Relaxed crystal structures

BaPbMgF6 (I4mm), relaxed in r2SCAN:
{"group": "I4mm", "cell": {"a": 3.956, "c": 16.452}, "sites": [["Ba", "2a", 0, 0, 0.3467], ["Pb", "2a", 0, 0, 0.6526], ["Mg", "2a", 0, 0, -0.0123], ["F", "4b", 0, 0.5, 0.9757], ["F", "4b", 0, 0.5, 0.2352], ["F", "2a", 0, 0, 0.1042], ["F", "2a", 0, 0, 0.865]]}

BaPbF4 (I41/amd), relaxed in r2SCAN:
{"group": "I4_1/amd", "origin": 2, "cell": {"a": 6.06, "c": 12.095}, "sites": [["Pb", "4a", 0, 0.75, 0.125], ["Ba", "4b", 0, 0.25, 0.375], ["F", "16f", 0.2385, 0, 0]]}

BaBiF5 (P4/nmm), relaxed in r2SCAN:
{"group": "P4/nmm", "origin": 2, "cell": {"a": 5.811, "c": 6.322}, "sites": [["Ba", "2a", 0.75, 0.25, 0], ["Bi", "2c", 0.25, 0.25, 0.4305], ["F", "2c", 0.25, 0.25, 0.0636], ["F", "8j", 0.008, 0.008, 0.705]]}

BaLuF5 (P4/nbm), relaxed in r2SCAN:
{"group": "P4/nbm", "origin": 2, "cell": {"a": 5.363, "c": 6.709}, "sites": [["Ba", "2c", 0.75, 0.25, 0], ["Lu", "2b", 0.25, 0.25, 0.5], ["F", "2a", 0.25, 0.25, 0], ["F", "8m", 0.0436, 0.9564, 0.3234]]}

Ba2Bi3F13 (I4mm), relaxed in r2SCAN:
{"group": "I4mm", "cell": {"a": 4.196, "c": 30.41}, "sites": [["Ba", "2a", 0, 0, 0], ["Ba", "2a", 0, 0, 0.2027], ["Bi", "2a", 0, 0, 0.5976], ["Bi", "2a", 0, 0, 0.7961], ["Bi", "2a", 0, 0, 0.3953], ["F", "2a", 0, 0, 0.5216], ["F", "2a", 0, 0, 0.7231], ["F", "2a", 0, 0, 0.3208], ["F", "4b", 0, 0.5, 0.0669], ["F", "4b", 0, 0.5, 0.1498], ["F", "4b", 0, 0.5, 0.267], ["F", "4b", 0, 0.5, 0.3641], ["F", "4b", 0, 0.5, 0.4472]]}

BaLuF5 (C2/c), relaxed in r2SCAN:
{"group": "C2/c", "cell": {"a": 10.184, "b": 7.36, "c": 8.512, "beta": 114.83}, "sites": [["Ba", "4e", 0, 0.5414, 0.25], ["Lu", "4a", 0, 0, 0], ["F", "4e", 0, 0.9333, 0.25], ["F", "8f", 1.0064, 0.7114, 0.9728], ["F", "8f", 0.7736, -0.0129, 0.8851]]}

BaLuF5 (I4/mcm), relaxed in r2SCAN:
{"group": "I4/mcm", "cell": {"a": 5.362, "c": 13.434}, "sites": [["Ba", "4d", 0, 0.5, 0], ["Lu", "4a", 0, 0, 0.25], ["F", "4c", 0, 0, 0], ["F", "16l", 0.208, 0.708, 0.1616]]}
